Relaxed structures: NaBe4As3

In NaBe4As3, every As atom was replaced by P or Sb. Each began in the structure of NaBe4As3, and the atoms and the lattice relaxed within its symmetry.

NaBe4As3 (R-3m), relaxed in rVV10 (Quantum ESPRESSO):
{"group": "R-3m", "cell": {"a": 3.806, "c": 31.351}, "sites": [["As", "3b", 0, 0, 0.5], ["As", "6c", 0, 0, 0.2677], ["Be", "6c", 0, 0, 0.1978], ["Be", "6c", 0, 0, 0.4163], ["Na", "3a", 0, 0, 0]]}

NaBe4As3 (R-3m), relaxed in MS1 (VASP):
{"group": "R-3m", "cell": {"a": 3.774, "c": 31.25}, "sites": [["As", "3b", 0, 0, 0.5], ["As", "6c", 0, 0, 0.2671], ["Be", "6c", 0, 0, 0.1973], ["Be", "6c", 0, 0, 0.4154], ["Na", "3a", 0, 0, 0]]}

NaBe4As3 (R-3m), relaxed in r2SCANh (VASP):
{"group": "R-3m", "cell": {"a": 3.77, "c": 31.054}, "sites": [["As", "3b", 0, 0, 0.5], ["As", "6c", 0, 0, 0.2675], ["Be", "6c", 0, 0, 0.1975], ["Be", "6c", 0, 0, 0.4158], ["Na", "3a", 0, 0, 0]]}

NaBe4P3 (R-3m), relaxed in rVV10 (Quantum ESPRESSO):
{"group": "R-3m", "cell": {"a": 3.647, "c": 30.268}, "sites": [["Be", "6c", 0, 0, 0.197], ["Be", "6c", 0, 0, 0.4158], ["Na", "3a", 0, 0, 0], ["P", "3b", 0, 0, 0.5], ["P", "6c", 0, 0, 0.2661]]}

NaBe4P3 (R-3m), relaxed in MS1 (VASP):
{"group": "R-3m", "cell": {"a": 3.634, "c": 30.246}, "sites": [["Be", "6c", 0, 0, 0.1968], ["Be", "6c", 0, 0, 0.4148], ["Na", "3a", 0, 0, 0], ["P", "3b", 0, 0, 0.5], ["P", "6c", 0, 0, 0.2658]]}

NaBe4P3 (R-3m), relaxed in r2SCANh (VASP):
{"group": "R-3m", "cell": {"a": 3.631, "c": 30.109}, "sites": [["Be", "6c", 0, 0, 0.1969], ["Be", "6c", 0, 0, 0.416], ["Na", "3a", 0, 0, 0], ["P", "3b", 0, 0, 0.5], ["P", "6c", 0, 0, 0.266]]}

NaBe4Sb3 (R-3m), unstable to distortion according to a learned potential, relaxed in MS1 (VASP):
{"group": "R-3m", "cell": {"a": 4.087, "c": 33.834}, "sites": [["Be", "6c", 0, 0, 0.1973], ["Be", "6c", 0, 0, 0.4184], ["Na", "3a", 0, 0, 0], ["Sb", "3b", 0, 0, 0.5], ["Sb", "6c", 0, 0, 0.2681]]}

NaBe4P3 (R-3m), held on the lattice of NaBe4As3, relaxed in MS1 (VASP):
{"group": "R-3m", "cell": {"a": 3.774, "c": 31.246}, "sites": [["Be", "6c", 0, 0, 0.1961], ["Be", "6c", 0, 0, 0.415], ["Na", "3a", 0, 0, 0], ["P", "3b", 0, 0, 0.5], ["P", "6c", 0, 0, 0.2637]]}
